Relaxed surfaces of SnCNSF (Pnma)

Miller indices refer to the conventional cell with roughly a = 7.8 Å, b = 4.4 Å, c = 12.4 Å. A slab's termination, or an adsorbate's site, needn't be the most stable one. Unless it was free, the lattice is the bulk crystal's, which may come from another functional.

A (001) slab (4 C, 4 F, 4 N, 4 S and 4 Sn atoms), relaxed in r2SCAN:
20
Lattice="4.2839 0 0 0 7.6115 0 0 0 24.9591" pbc="T T F"
S 1.071 4.421 6.921
C 1.071 3.27 8.047
Sn 3.213 6.575 8.114
N 1.071 2.402 8.841
F 1.071 7.033 8.946
F 3.213 0.555 9.687
N 3.213 5.206 9.782
Sn 1.071 1.026 10.519
C 3.213 4.353 10.591
S 3.213 3.216 11.735
S 3.213 7.022 13.224
C 3.213 0.547 14.368
Sn 1.071 4.832 14.44
N 3.213 1.4 15.177
F 3.213 4.36 15.272
F 1.071 3.228 16.013
N 1.071 6.207 16.119
Sn 3.213 2.769 16.845
C 1.071 7.076 16.912
S 1.071 0.616 18.038

A (001) slab with CO added as an adsorbate (9 C, 8 F, 8 N, 1 O, 8 S and 8 Sn atoms), relaxed in r2SCAN with the first 20 atoms held:
42
Lattice="-8.5677 0 0 -4.2839 -7.6115 0 0 0 24.9591" pbc="T T F"
S -7.497 -3.19 5.671
S -3.213 -3.19 5.671
C -7.497 -4.341 6.797
C -3.213 -4.341 6.797
Sn -5.355 -1.036 6.864
Sn -1.071 -1.036 6.864
N -7.497 -5.21 7.591
N -3.213 -5.21 7.591
F -7.497 -0.578 7.696
F -3.213 -0.578 7.696
F -9.639 -7.057 8.437
F -5.355 -7.057 8.437
N -9.639 -2.406 8.532
N -5.355 -2.406 8.532
Sn -11.781 -6.585 9.269
Sn -7.497 -6.585 9.269
C -9.639 -3.258 9.341
C -5.355 -3.258 9.341
S -9.639 -4.395 10.485
S -5.355 -4.395 10.485
S -5.351 -0.599 11.963
S -1.068 -0.594 11.964
C -9.634 -7.066 13.1
C -5.35 -7.066 13.106
Sn -7.493 -2.781 13.176
Sn -3.206 -2.78 13.177
N -9.633 -6.208 13.902
N -5.35 -6.215 13.917
F -5.35 -3.254 14.007
F -9.634 -3.247 14.02
F -7.49 -4.385 14.753
F -3.21 -4.384 14.753
N -7.485 -1.404 14.854
N -3.214 -1.404 14.854
Sn -9.633 -4.841 15.583
Sn -5.349 -4.84 15.582
C -7.493 -0.54 15.651
C -3.206 -0.54 15.651
S -11.785 -7.003 16.78
S -7.482 -7.003 16.781
C -1.075 -1.874 18.283
O -1.08 -1.494 19.344

A (001) slab (8 C, 8 F, 8 N, 8 S and 8 Sn atoms), relaxed in HSE06+D4 with the first 20 atoms held:
40
Lattice="-8.5677 0 0 -4.2839 -7.6115 0 0 0 24.9591" pbc="T T F"
S -7.497 -3.19 5.671
S -3.213 -3.19 5.671
C -7.497 -4.341 6.797
C -3.213 -4.341 6.797
Sn -5.355 -1.036 6.864
Sn -1.071 -1.036 6.864
N -7.497 -5.21 7.591
N -3.213 -5.21 7.591
F -7.497 -0.578 7.696
F -3.213 -0.578 7.696
F -9.639 -7.057 8.437
F -5.355 -7.057 8.437
N -9.639 -2.406 8.532
N -5.355 -2.406 8.532
Sn -11.781 -6.585 9.269
Sn -7.497 -6.585 9.269
C -9.639 -3.258 9.341
C -5.355 -3.258 9.341
S -9.639 -4.395 10.485
S -5.355 -4.395 10.485
S -5.355 -0.622 11.712
S -1.071 -0.622 11.712
C -9.639 -7.098 12.862
C -5.355 -7.098 12.862
Sn -7.497 -2.792 12.924
Sn -3.213 -2.792 12.924
N -9.639 -6.256 13.67
N -5.355 -6.256 13.67
F -9.639 -3.265 13.792
F -5.355 -3.265 13.792
F -7.497 -4.421 14.499
F -3.213 -4.421 14.499
N -7.497 -1.402 14.601
N -3.213 -1.402 14.601
Sn -9.639 -4.879 15.346
Sn -5.355 -4.879 15.346
C -7.497 -0.558 15.409
C -3.213 -0.558 15.409
S -11.781 -7.037 16.558
S -7.497 -7.037 16.558

A (001) slab (4 C, 4 F, 4 N, 4 S and 4 Sn atoms), relaxed in r2SCAN+rVV10:
20
Lattice="4.2922 0 0 0 7.6014 0 0 0 24.9982" pbc="T T F"
S 3.219 6.955 7.117
C 3.219 0.522 8.226
Sn 1.073 4.821 8.282
N 3.219 1.405 9.004
F 3.219 4.383 9.127
F 1.073 3.24 9.842
N 1.073 6.2 9.949
Sn 3.219 2.78 10.689
C 1.073 7.072 10.736
S 1.073 0.628 11.862
S 1.073 4.429 13.136
C 1.073 3.272 14.262
Sn 3.219 6.58 14.31
N 1.073 2.399 15.05
F 1.073 7.041 15.156
F 3.219 0.582 15.871
N 3.219 5.206 15.994
Sn 1.073 1.021 16.716
C 3.219 4.323 16.772
S 3.219 3.154 17.881

A (001) slab with CO added as an adsorbate (9 C, 8 F, 8 N, 1 O, 8 S and 8 Sn atoms), relaxed in r2SCAN+rVV10 with the first 20 atoms held:
42
Lattice="-8.5843 0 0 -4.2922 -7.6014 0 0 0 24.9982" pbc="T T F"
S -5.365 -0.646 5.867
S -1.073 -0.646 5.867
C -9.657 -7.079 6.976
C -5.365 -7.079 6.976
Sn -7.511 -2.78 7.032
Sn -3.219 -2.78 7.032
N -9.657 -6.196 7.754
N -5.365 -6.196 7.754
F -9.657 -3.218 7.877
F -5.365 -3.218 7.877
F -7.511 -4.361 8.592
F -3.219 -4.361 8.592
N -7.511 -1.402 8.699
N -3.219 -1.402 8.699
Sn -9.657 -4.822 9.439
Sn -5.365 -4.822 9.439
C -7.511 -0.529 9.486
C -3.219 -0.529 9.486
S -11.803 -6.973 10.612
S -7.511 -6.973 10.612
S -7.514 -3.17 11.876
S -3.216 -3.169 11.875
C -7.505 -4.329 12.999
C -3.224 -4.329 12.999
Sn -1.074 -1.019 13.047
Sn -5.366 -1.023 13.051
N -7.497 -5.205 13.783
N -3.232 -5.204 13.783
F -7.512 -0.564 13.897
F -3.217 -0.564 13.898
F -9.657 -7.012 14.597
F -5.364 -7.029 14.625
N -9.657 -2.405 14.723
N -5.365 -2.394 14.743
Sn -11.806 -6.582 15.455
Sn -7.509 -6.581 15.455
C -9.657 -3.284 15.504
C -5.365 -3.28 15.517
S -5.365 -4.453 16.623
S -9.657 -4.438 16.627
O -1.072 -0.848 17.734
C -1.068 -1.557 18.613

A (001) slab (8 C, 8 F, 8 N, 8 S and 8 Sn atoms), relaxed in HSE06+D4 with the first 20 atoms held:
40
Lattice="-8.5843 0 0 -4.2922 -7.6014 0 0 0 24.9982" pbc="T T F"
S -5.365 -0.646 5.867
S -1.073 -0.646 5.867
C -9.657 -7.079 6.976
C -5.365 -7.079 6.976
Sn -7.511 -2.78 7.032
Sn -3.219 -2.78 7.032
N -9.657 -6.196 7.754
N -5.365 -6.196 7.754
F -9.657 -3.218 7.877
F -5.365 -3.218 7.877
F -7.511 -4.361 8.592
F -3.219 -4.361 8.592
N -7.511 -1.402 8.699
N -3.219 -1.402 8.699
Sn -9.657 -4.822 9.439
Sn -5.365 -4.822 9.439
C -7.511 -0.529 9.486
C -3.219 -0.529 9.486
S -11.803 -6.973 10.612
S -7.511 -6.973 10.612
S -7.511 -3.155 11.865
S -3.219 -3.155 11.865
C -7.511 -4.287 13.019
C -3.219 -4.287 13.019
Sn -5.365 -0.986 13.08
Sn -1.073 -0.986 13.08
N -7.511 -5.131 13.826
N -3.219 -5.131 13.826
F -7.511 -0.516 13.944
F -3.219 -0.516 13.944
F -9.657 -6.96 14.647
F -5.365 -6.96 14.647
N -9.657 -2.366 14.766
N -5.365 -2.366 14.766
Sn -11.803 -6.508 15.499
Sn -7.511 -6.508 15.499
C -9.657 -3.214 15.571
C -5.365 -3.214 15.571
S -9.657 -4.353 16.714
S -5.365 -4.353 16.714

A (001) slab with CO added as an adsorbate (9 C, 8 F, 8 N, 1 O, 8 S and 8 Sn atoms), relaxed in HSE06+D4 with the first 20 atoms held:
42
Lattice="-8.5843 0 0 -4.2922 -7.6014 0 0 0 24.9982" pbc="T T F"
S -5.365 -0.646 5.867
S -1.073 -0.646 5.867
C -9.657 -7.079 6.976
C -5.365 -7.079 6.976
Sn -7.511 -2.78 7.032
Sn -3.219 -2.78 7.032
N -9.657 -6.196 7.754
N -5.365 -6.196 7.754
F -9.657 -3.218 7.877
F -5.365 -3.218 7.877
F -7.511 -4.361 8.592
F -3.219 -4.361 8.592
N -7.511 -1.402 8.699
N -3.219 -1.402 8.699
Sn -9.657 -4.822 9.439
Sn -5.365 -4.822 9.439
C -7.511 -0.529 9.486
C -3.219 -0.529 9.486
S -11.803 -6.973 10.612
S -7.511 -6.973 10.612
S -7.511 -3.154 11.875
S -3.22 -3.156 11.877
C -7.513 -4.287 13.029
C -3.219 -4.288 13.03
Sn -5.368 -0.984 13.092
Sn -1.076 -0.988 13.085
N -7.517 -5.13 13.835
N -3.217 -5.132 13.837
F -3.218 -0.517 13.95
F -7.516 -0.52 13.953
F -9.659 -6.969 14.664
F -5.366 -6.956 14.654
N -9.662 -2.367 14.772
N -5.366 -2.374 14.773
Sn -11.813 -6.512 15.509
Sn -7.506 -6.51 15.508
C -9.66 -3.215 15.577
C -5.366 -3.219 15.58
S -5.366 -4.36 16.721
S -9.659 -4.349 16.724
O -1.099 -0.699 17.942
C -1.14 -1.423 18.801
